Relaxed point defects in Ag8Ru8O27 (P-4m2)

Each is one defect in a periodic cell, named by the atoms that it adds and removes. Nearby atoms may have rearranged, and its site needn't be the most stable one. Unless it was free, the lattice is the bulk crystal's, which may come from another functional.

One O vacancy (Ag16O53Ru16, net moment 38.3 μB), relaxed in r2SCAN+U:
85
Lattice="7.1552 7.1552 0 -7.1552 7.1552 0 0 0 10.1352" pbc="T T T"
O -2.156 5.011 0.021
O 2.156 5.011 0.021
O -4.999 9.299 0.021
O 4.999 9.299 0.021
O 0 3.578 0.496
O 0 10.733 0.532
Ru -1.788 3.578 1.267
Ru 1.788 3.578 1.267
Ag -1.851 7.147 1.348
Ag 1.851 7.147 1.348
Ag -5.304 7.163 1.348
Ag 5.304 7.163 1.348
Ru -1.788 10.733 1.254
Ru 1.788 10.733 1.254
O -3.575 10.733 1.966
O 3.575 10.733 1.966
O -1.407 9.329 2.528
O 1.407 9.329 2.528
O -1.407 12.136 2.528
O 1.407 12.136 2.528
O -1.405 2.192 2.556
O 1.405 2.192 2.556
O -1.405 4.963 2.556
O 1.405 4.963 2.556
O -3.578 7.155 2.725
O 3.578 7.155 2.725
O 0 0.011 3.034
O 0 7.144 3.034
Ru 0 1.796 3.811
Ru 0 5.359 3.811
Ru 0 8.934 3.783
Ru 0 12.532 3.783
Ag -3.602 5.358 3.854
Ag 3.602 5.358 3.854
Ag -3.553 8.952 3.854
Ag 3.553 8.952 3.854
O 0 10.733 4.482
O 0 3.578 4.583
O -3.506 10.733 5.012
O 3.506 10.733 5.012
O -5.761 5.766 5.063
O -1.398 5.762 5.079
O 1.398 5.762 5.079
O 5.761 5.766 5.063
O -5.757 8.549 5.079
O -1.395 8.544 5.063
O 1.395 8.544 5.063
O 5.757 8.549 5.079
O -3.578 7.155 5.656
O 3.578 7.155 5.656
Ag -1.773 10.733 6.248
Ag 1.773 10.733 6.248
Ag -1.792 3.578 6.338
Ag 1.792 3.578 6.338
Ru -5.371 7.154 6.352
Ru -1.784 7.156 6.352
Ru 1.784 7.156 6.352
Ru 5.371 7.154 6.352
O 0 7.189 7.103
O 0 14.276 7.103
O 0 10.733 7.429
O -4.957 5.739 7.591
O -2.125 5.725 7.623
O 2.125 5.725 7.623
O 4.957 5.739 7.591
O -5.031 8.586 7.623
O -2.199 8.572 7.591
O 2.199 8.572 7.591
O 5.031 8.586 7.623
O -3.558 3.578 8.174
O 3.558 3.578 8.174
Ag 0 2.094 8.631
Ag 0 5.061 8.631
Ag 0 9.008 8.789
Ag 0 12.457 8.789
Ru -3.571 5.366 8.88
Ru 3.571 5.366 8.88
Ru -3.585 8.944 8.88
Ru 3.585 8.944 8.88
O -3.578 7.155 9.596
O 3.578 7.155 9.596
O -2.142 9.301 10.127
O 2.142 9.301 10.127
O -2.142 12.165 10.127
O 2.142 12.165 10.127
